Relaxed point defects in NiGe (Pnma)

Each is one defect in a periodic cell, named by the atoms that it adds and removes. Nearby atoms may have rearranged, and its site needn't be the most stable one. Unless it was free, the lattice is the bulk crystal's, which may come from another functional.

One interstitial C atom (CGe8Ni8), relaxed in r2SCAN with the lattice free:
17
Lattice="11.3908 -0.0003 0.2579 17.0864 3.3549 0.3869 17.2247 -0.0005 6.2409" pbc="T T T"
Ge 24.429 2.524 1.032
Ge 18.982 2.524 1.105
Ni 11.413 0.888 1.487
Ni 17.109 0.805 1.616
Ni 14.32 0.996 2.103
Ni 20.016 0.697 2.232
Ge 21.553 2.524 2.905
Ge 27.462 2.524 3.139
Ge 18.24 0.769 3.796
Ge 23.935 0.923 3.925
Ni 25.753 2.524 4.707
Ni 30.996 2.524 4.693
C 32.827 2.523 5.156
Ni 28.528 2.524 5.385
Ni 34.626 2.523 5.738
Ge 21.224 0.838 5.916
Ge 26.92 0.854 6.044
